Relaxed structures from a DFT study of imidazole adsorbed on Si(100)-(2×1), with one Cl on each dimer atom

They can include metastable forms and reference structures, such as a clean host or a free molecule. Learned potentials proposed many of the starting structures, and made any amorphous part.

A slab (C3Cl8H20N2Si56), relaxed in r2SCAN+rVV10 with the first 32 atoms held:
89
Lattice="10.8715 0 0 0 10.8715 0 0 0 32" pbc="T T F"
H 0.805 0.805 5.004
H 6.24 0.804 5
H 1.913 1.913 5.004
H 7.35 1.914 5
H 3.523 3.523 5.004
H 8.958 3.522 5
H 4.63 4.63 5.004
H 10.068 4.632 5
H 0.804 6.24 5
H 6.241 6.241 5.004
H 7.348 7.348 5.004
H 1.914 7.35 5
H 3.522 8.958 5
H 8.959 8.959 5.004
H 4.632 10.068 5
H 10.066 10.066 5.004
Si 0 0 5.927
Si 5.436 0 5.927
Si 2.718 2.718 5.927
Si 8.154 2.718 5.927
Si 0 5.436 5.927
Si 5.436 5.436 5.927
Si 2.718 8.154 5.927
Si 8.154 8.154 5.927
Si 4.077 1.359 7.286
Si 9.513 1.359 7.286
Si 1.359 4.077 7.286
Si 6.795 4.077 7.286
Si 4.077 6.795 7.286
Si 9.513 6.795 7.286
Si 1.359 9.513 7.286
Si 6.795 9.513 7.286
Si 8.137 0.017 8.642
Si 5.449 2.706 8.649
Si 10.854 2.737 8.642
Si 8.165 5.425 8.646
Si 2.702 5.454 8.642
Si 0.023 8.133 8.642
Si 5.418 8.169 8.643
Si 2.74 10.847 8.638
Si 1.353 1.343 9.921
Si 4.096 4.109 9.946
Si 6.771 6.781 9.945
Si 9.525 9.518 9.928
Si 6.785 1.349 10.064
Si 9.517 4.089 10.062
Si 1.381 6.808 10.066
Si 4.061 9.492 10.065
Si 2.728 2.708 11.217
Si 8.152 8.154 11.231
Si 5.359 5.522 11.327
Si 0.029 10.845 11.272
Si 8.146 2.727 11.431
Si 0.018 5.456 11.453
Si 2.715 8.155 11.497
Si 5.422 10.844 11.452
Si 9.561 1.307 12.666
Si 4.001 1.395 12.7
Si 1.423 3.998 12.69
Si 6.726 4.148 12.664
Si 9.464 6.872 12.711
Si 6.842 9.428 12.712
Si 1.315 9.55 12.819
Si 4.05 6.836 12.968
Si 0.476 2.212 13.887
Si 4.985 3.159 13.889
Si 3.263 4.828 13.895
Si 7.69 5.896 13.891
Si 10.295 8.71 13.943
Si 8.609 10.419 13.887
Si 2.198 0.538 13.956
Si 6.023 7.621 13.996
Cl 2.763 8.037 14.767
H 0.64 5.511 15.328
N 2.73 5.088 15.629
Cl 8.117 0.123 15.81
Cl 5.53 2.63 15.822
Cl 10.817 2.681 15.846
Cl 8.243 5.31 15.814
Cl 2.667 0.315 15.956
C 1.506 5.495 15.967
Cl 5.893 8.105 16.008
Cl 10.473 8.32 15.988
H 4.603 5.052 16.695
C 3.554 5.284 16.727
N 1.518 5.899 17.231
C 2.796 5.788 17.732
H 0.718 6.3 17.694
H 3.049 6.077 18.735

A slab (C3Cl8H20N2Si56), relaxed in r2SCAN+rVV10 with the first 32 atoms held:
89
Lattice="10.8715 0 0 0 10.8715 0 0 0 32" pbc="T T F"
H 0.805 0.805 5.004
H 6.24 0.804 5
H 1.913 1.913 5.004
H 7.35 1.914 5
H 3.523 3.523 5.004
H 8.958 3.522 5
H 4.63 4.63 5.004
H 10.068 4.632 5
H 0.804 6.24 5
H 6.241 6.241 5.004
H 7.348 7.348 5.004
H 1.914 7.35 5
H 3.522 8.958 5
H 8.959 8.959 5.004
H 4.632 10.068 5
H 10.066 10.066 5.004
Si 0 0 5.927
Si 5.436 0 5.927
Si 2.718 2.718 5.927
Si 8.154 2.718 5.927
Si 0 5.436 5.927
Si 5.436 5.436 5.927
Si 2.718 8.154 5.927
Si 8.154 8.154 5.927
Si 4.077 1.359 7.286
Si 9.513 1.359 7.286
Si 1.359 4.077 7.286
Si 6.795 4.077 7.286
Si 4.077 6.795 7.286
Si 9.513 6.795 7.286
Si 1.359 9.513 7.286
Si 6.795 9.513 7.286
Si 8.138 0.018 8.641
Si 10.857 2.735 8.642
Si 8.176 5.415 8.639
Si 2.702 5.451 8.642
Si 0.024 8.129 8.641
Si 5.416 8.171 8.641
Si 2.731 10.859 8.646
Si 5.447 2.708 8.65
Si 1.375 1.383 9.943
Si 6.804 6.799 9.925
Si 9.512 9.5 9.923
Si 4.044 4.061 9.951
Si 6.804 1.369 10.061
Si 9.533 4.092 10.063
Si 1.35 6.773 10.068
Si 4.065 9.505 10.064
Si 5.437 5.433 11.232
Si 0.005 10.87 11.227
Si 2.626 2.797 11.327
Si 8.179 8.13 11.264
Si 5.429 0.007 11.429
Si 8.182 2.731 11.449
Si 10.869 5.44 11.492
Si 2.7 8.135 11.46
Si 9.596 1.305 12.704
Si 4.004 1.425 12.656
Si 6.763 4.153 12.699
Si 4.153 6.742 12.722
Si 6.853 9.467 12.664
Si 1.281 9.557 12.712
Si 9.472 6.847 12.803
Si 1.306 4.11 12.976
Si 2.26 0.459 13.887
Si 4.993 3.168 13.876
Si 3.32 4.886 13.896
Si 5.957 7.686 13.895
Si 8.615 10.41 13.887
Si 0.534 2.121 13.98
Si 7.623 5.956 13.951
Si 10.324 8.72 13.951
Cl 0.123 5.345 14.762
N 3.04 5.275 15.671
H 2.86 7.423 15.679
Cl 8.038 0.046 15.807
Cl 5.496 2.646 15.829
Cl 2.845 10.811 15.819
Cl 5.532 8.24 15.853
Cl 0.027 2.231 16.001
Cl 7.852 5.482 15.951
Cl 10.744 8.508 15.973
C 2.734 6.505 16.224
H 2.819 3.273 16.433
C 2.729 4.338 16.569
C 2.261 6.298 17.477
N 2.27 4.934 17.666
H 1.907 6.984 18.223
H 1.942 4.443 18.481

A slab (C3Cl8H20N2Si56), relaxed in r2SCAN+rVV10 with the first 32 atoms held:
89
Lattice="10.8715 0 0 0 10.8715 0 0 0 32" pbc="T T F"
H 0.805 0.805 5.004
H 6.24 0.804 5
H 1.913 1.913 5.004
H 7.35 1.914 5
H 3.523 3.523 5.004
H 8.958 3.522 5
H 4.63 4.63 5.004
H 10.068 4.632 5
H 0.804 6.24 5
H 6.241 6.241 5.004
H 7.348 7.348 5.004
H 1.914 7.35 5
H 3.522 8.958 5
H 8.959 8.959 5.004
H 4.632 10.068 5
H 10.066 10.066 5.004
Si 0 0 5.927
Si 5.436 0 5.927
Si 2.718 2.718 5.927
Si 8.154 2.718 5.927
Si 0 5.436 5.927
Si 5.436 5.436 5.927
Si 2.718 8.154 5.927
Si 8.154 8.154 5.927
Si 4.077 1.359 7.286
Si 9.513 1.359 7.286
Si 1.359 4.077 7.286
Si 6.795 4.077 7.286
Si 4.077 6.795 7.286
Si 9.513 6.795 7.286
Si 1.359 9.513 7.286
Si 6.795 9.513 7.286
Si 8.132 0.022 8.643
Si 5.457 2.696 8.642
Si 10.85 2.74 8.643
Si 8.175 5.415 8.643
Si 2.696 5.458 8.643
Si 0.022 8.132 8.642
Si 5.415 8.176 8.643
Si 2.74 10.85 8.643
Si 1.36 1.36 9.922
Si 4.077 4.078 9.922
Si 6.796 6.795 9.923
Si 9.512 9.511 9.921
Si 6.794 1.36 10.077
Si 9.512 4.078 10.077
Si 1.359 6.795 10.076
Si 4.077 9.514 10.077
Si 0 -0.001 11.241
Si 2.719 2.719 11.244
Si 5.438 5.435 11.244
Si 8.155 8.154 11.246
Si 5.436 0.001 11.475
Si 8.151 2.72 11.473
Si 10.87 5.439 11.473
Si 2.718 8.155 11.473
Si 9.577 1.294 12.718
Si 4.012 1.425 12.726
Si 1.42 4.011 12.721
Si 6.732 4.147 12.728
Si 4.146 6.733 12.722
Si 9.444 6.859 12.729
Si 6.859 9.446 12.726
Si 1.294 9.579 12.723
Si 2.211 0.507 13.934
Si 0.498 2.214 13.934
Si 4.933 3.223 13.939
Si 3.222 4.933 13.923
Si 5.944 7.647 13.94
Si 10.365 8.662 13.932
Si 8.655 10.373 13.936
Si 7.656 5.935 13.955
Cl 2.705 0.017 15.875
Cl 8.161 0.002 15.87
Cl 5.42 2.74 15.881
Cl 10.859 2.696 15.862
Cl 8.162 5.428 15.877
Cl 2.715 5.451 15.861
Cl 5.437 8.151 15.872
Cl 10.866 8.186 15.877
H 0.044 5.993 17.879
C 10.786 5.031 18.348
N 9.639 4.446 18.607
H 1.94 4.474 18.614
N 0.965 4.259 18.737
C 9.964 3.242 19.181
C 0.452 3.103 19.27
H 9.204 2.547 19.498
H 1.083 2.318 19.647

A slab (Cl8H16Si56), relaxed in r2SCAN+rVV10 with the first 32 atoms held:
80
Lattice="10.8715 0 0 0 10.8715 0 0 0 28" pbc="T T F"
H 0.805 0.805 5.004
H 6.24 0.804 5
H 1.913 1.913 5.004
H 7.35 1.914 5
H 3.523 3.523 5.004
H 8.958 3.522 5
H 4.63 4.63 5.004
H 10.068 4.632 5
H 0.804 6.24 5
H 6.241 6.241 5.004
H 7.348 7.348 5.004
H 1.914 7.35 5
H 3.522 8.958 5
H 8.959 8.959 5.004
H 4.632 10.068 5
H 10.066 10.066 5.004
Si 0 0 5.927
Si 5.436 0 5.927
Si 2.718 2.718 5.927
Si 8.154 2.718 5.927
Si 0 5.436 5.927
Si 5.436 5.436 5.927
Si 2.718 8.154 5.927
Si 8.154 8.154 5.927
Si 4.077 1.359 7.286
Si 9.513 1.359 7.286
Si 1.359 4.077 7.286
Si 6.795 4.077 7.286
Si 4.077 6.795 7.286
Si 9.513 6.795 7.286
Si 1.359 9.513 7.286
Si 6.795 9.513 7.286
Si 8.146 0.01 8.638
Si 5.496 2.656 8.6
Si 10.846 2.75 8.63
Si 2.709 5.458 8.649
Si 2.744 10.838 8.631
Si 8.113 5.452 8.678
Si 0.047 8.133 8.653
Si 5.395 8.182 8.665
Si 4.083 3.985 9.833
Si 1.325 1.311 9.879
Si 9.503 9.489 9.926
Si 9.53 4.134 10.039
Si 6.666 6.778 10.034
Si 6.833 1.365 10.068
Si 1.427 6.845 10.113
Si 4.079 9.538 10.105
Si 2.708 2.655 11.147
Si 10.857 10.87 11.245
Si 5.311 5.255 11.317
Si 8.126 8.156 11.256
Si 8.232 2.74 11.419
Si 0.016 5.504 11.432
Si 5.457 0.033 11.467
Si 2.734 8.248 11.587
Si 1.557 4.131 12.56
Si 9.687 1.417 12.685
Si 4.037 1.468 12.699
Si 6.835 4.115 12.684
Si 9.481 6.924 12.735
Si 6.924 9.542 12.72
Si 1.272 9.671 12.794
Si 3.663 5.056 13.132
Si 3.837 7.285 13.511
Si 0.629 2.402 13.878
Si 5.024 3.267 13.879
Si 7.684 5.951 13.891
Si 8.691 10.546 13.903
Si 2.238 0.624 13.956
Si 10.31 8.766 13.981
Si 6.098 7.781 14.053
Cl 2.747 7.878 15.17
Cl 8.139 0.307 15.785
Cl 0.101 2.963 15.786
Cl 8.148 5.342 15.804
Cl 2.665 0.291 15.94
Cl 5.191 2.938 15.898
Cl 10.483 8.313 15.984
Cl 6.073 8.268 16.056
